Relaxed structures: P63mc BeO(0001)A on R-3 MnTiO3(0001)

4 cells of BeO(0001)A on 1 of MnTiO3(0001), with [1-210] along [1-210]; the film is strained by −4.9% and −4.9% in the plane and +1.4% along its normal. The learned potential PET-MAD placed the film on the substrate, for up to three pairs of terminations. DFT then relaxed up to 6 Å on each side of the interface, with the rest of the substrate held and the rest of the film rigid, and the same atoms of each slab alone.

The interface (36 Be, 8 Mn, 60 O and 8 Ti atoms), relaxed in r2SCAN+rVV10:
112
Lattice="5.113 0 0 -2.5565 4.428 0 0 0 50.4" pbc="T T F"
Mn 2.553 4.427 6.721
O 1.883 0.045 6.996
O 4.13 1.609 6.996
O 1.65 2.772 6.998
Ti -0.003 2.952 7.796
Ti 2.553 1.476 8.314
O 0.862 1.614 9.167
O -1.589 2.873 9.166
O 0.726 4.368 9.166
Mn 0 0.001 10.098
Mn 0 2.953 10.669
O 1.557 0.114 11.568
O 4.236 1.292 11.568
O 1.876 3.022 11.568
Ti 2.557 1.476 12.4
Ti 0 0 12.949
O 3.433 0.184 13.782
O 0.999 1.363 13.782
O 3.237 2.881 13.782
Mn 0 2.952 14.681
Mn 2.557 1.476 15.383
O -0.68 1.546 16.282
O 1.557 3.066 16.282
O -0.877 4.244 16.282
Ti 0 0 17.115
Ti 0 2.952 17.664
O 0.68 1.405 18.496
O -1.679 3.136 18.496
O 0.999 4.314 18.496
Mn 2.557 1.476 19.339
Mn 0.001 0 20.081
O 1.869 0.05 20.96
O 4.137 1.593 20.96
O 1.667 2.785 20.96
Ti 0.001 2.952 21.893
Ti 2.558 1.476 22.216
O 0.969 1.759 23.205
O -1.516 2.711 23.205
O 0.551 4.387 23.204
Mn 0.002 0 24.029
Be 2.649 0.002 24.918
Be 1.236 2.135 24.918
Be -1.323 2.292 24.917
O 1.345 0.684 25.411
O 3.85 0.822 25.411
O 2.479 2.922 25.411
O 0.002 2.952 25.416
Be 1.282 0.713 27.036
Be 3.857 0.753 27.036
Be 2.536 2.963 27.036
Be 0.002 2.952 27.074
O 0.002 0 27.625
O 2.574 0.001 27.623
O -1.285 2.227 27.623
O 1.274 2.2 27.623
Be 0.002 0 29.262
Be 2.558 0 29.262
Be -1.276 2.214 29.262
Be 1.28 2.214 29.262
O 1.28 0.738 29.836
O 3.837 0.738 29.836
O 0.002 2.952 29.836
O 2.558 2.952 29.836
Be 1.28 0.739 31.477
Be 3.836 0.739 31.477
Be 0.001 2.953 31.477
Be 2.558 2.953 31.477
O 0.001 0 32.05
O 2.558 0 32.05
O -1.277 2.214 32.05
O 1.279 2.214 32.05
Be 0.002 0 33.691
Be 2.558 0 33.691
Be -1.276 2.214 33.691
Be 1.28 2.214 33.691
O 1.28 0.738 34.264
O 3.837 0.738 34.264
O 0.002 2.952 34.264
O 2.558 2.952 34.264
Be 1.28 0.739 35.905
Be 3.836 0.739 35.905
Be 0.001 2.953 35.905
Be 2.558 2.953 35.905
O 0.001 0 36.479
O 2.558 0 36.479
O -1.277 2.214 36.479
O 1.279 2.214 36.479
Be 0.002 0 38.12
Be 2.558 0 38.12
Be -1.276 2.214 38.12
Be 1.28 2.214 38.12
O 1.28 0.738 38.693
O 3.837 0.738 38.693
O 0.002 2.952 38.693
O 2.558 2.952 38.693
Be 1.266 0.731 40.337
Be 3.848 0.732 40.337
Be 0.001 2.953 40.301
Be 2.557 2.968 40.337
O 2.557 0.001 40.874
O -1.278 2.215 40.873
O 1.28 2.214 40.874
O 0 0.001 40.996
Be -1.207 2.258 42.477
Be 1.206 2.258 42.479
Be 0 4.348 42.479
Be 0 0.002 42.763
O -0.001 2.954 43.026
O 1.338 0.775 43.172
O 3.775 0.775 43.17
O 2.556 2.886 43.169
Be 2.556 1.478 43.8

The strained slab of P63mc BeO(0001)A alone (36 Be and 36 O atoms), relaxed in r2SCAN+rVV10:
72
Lattice="5.113 0 0 -2.5565 4.428 0 0 0 32" pbc="T T F"
Be 2.558 0.042 6.672
Be 1.313 2.198 6.672
Be 3.803 2.198 6.672
O 1.283 0.743 6.918
O 3.833 0.743 6.918
O 0.002 2.955 6.861
O 2.558 2.952 6.918
Be 1.253 0.726 8.528
Be 3.863 0.726 8.527
Be 2.558 2.986 8.527
Be 0.002 2.955 8.633
O 2.558 0.004 9.132
O -1.277 2.217 9.132
O 1.281 2.217 9.132
O 0.002 0.003 9.159
Be 0.002 0.004 10.778
Be 2.559 0.004 10.778
Be -1.276 2.218 10.778
Be 1.28 2.218 10.778
O 1.28 0.742 11.352
O 3.837 0.742 11.352
O 0.002 2.955 11.352
O 2.558 2.955 11.352
Be 1.28 0.742 12.993
Be 3.836 0.742 12.993
Be 0.002 2.956 12.993
Be 2.558 2.956 12.993
O 0.001 0.004 13.566
O 2.558 0.004 13.566
O -1.277 2.218 13.566
O 1.279 2.218 13.566
Be 0.002 0.004 15.207
Be 2.559 0.004 15.207
Be -1.276 2.218 15.207
Be 1.28 2.218 15.207
O 1.28 0.742 15.781
O 3.837 0.742 15.781
O 0.002 2.955 15.781
O 2.558 2.955 15.781
Be 1.28 0.742 17.421
Be 3.836 0.742 17.421
Be 0.002 2.956 17.421
Be 2.558 2.956 17.421
O 0.001 0.004 17.995
O 2.558 0.004 17.995
O -1.277 2.218 17.995
O 1.279 2.218 17.995
Be 0.002 0.004 19.636
Be 2.559 0.004 19.636
Be -1.276 2.218 19.636
Be 1.28 2.218 19.636
O 1.28 0.742 20.209
O 3.837 0.742 20.209
O 0.002 2.955 20.209
O 2.558 2.955 20.209
Be 0.001 2.956 21.817
Be 1.266 0.735 21.853
Be 3.848 0.735 21.853
Be 2.557 2.972 21.853
O 2.557 0.004 22.39
O -1.278 2.218 22.389
O 1.28 2.218 22.39
O 0 0.005 22.512
Be -1.207 2.261 23.993
Be 1.207 2.261 23.995
Be 0 4.351 23.995
Be 0 0.006 24.279
O 0 2.958 24.542
O 1.338 0.778 24.688
O 3.775 0.778 24.686
O 2.557 2.889 24.686
Be 2.556 1.482 25.316
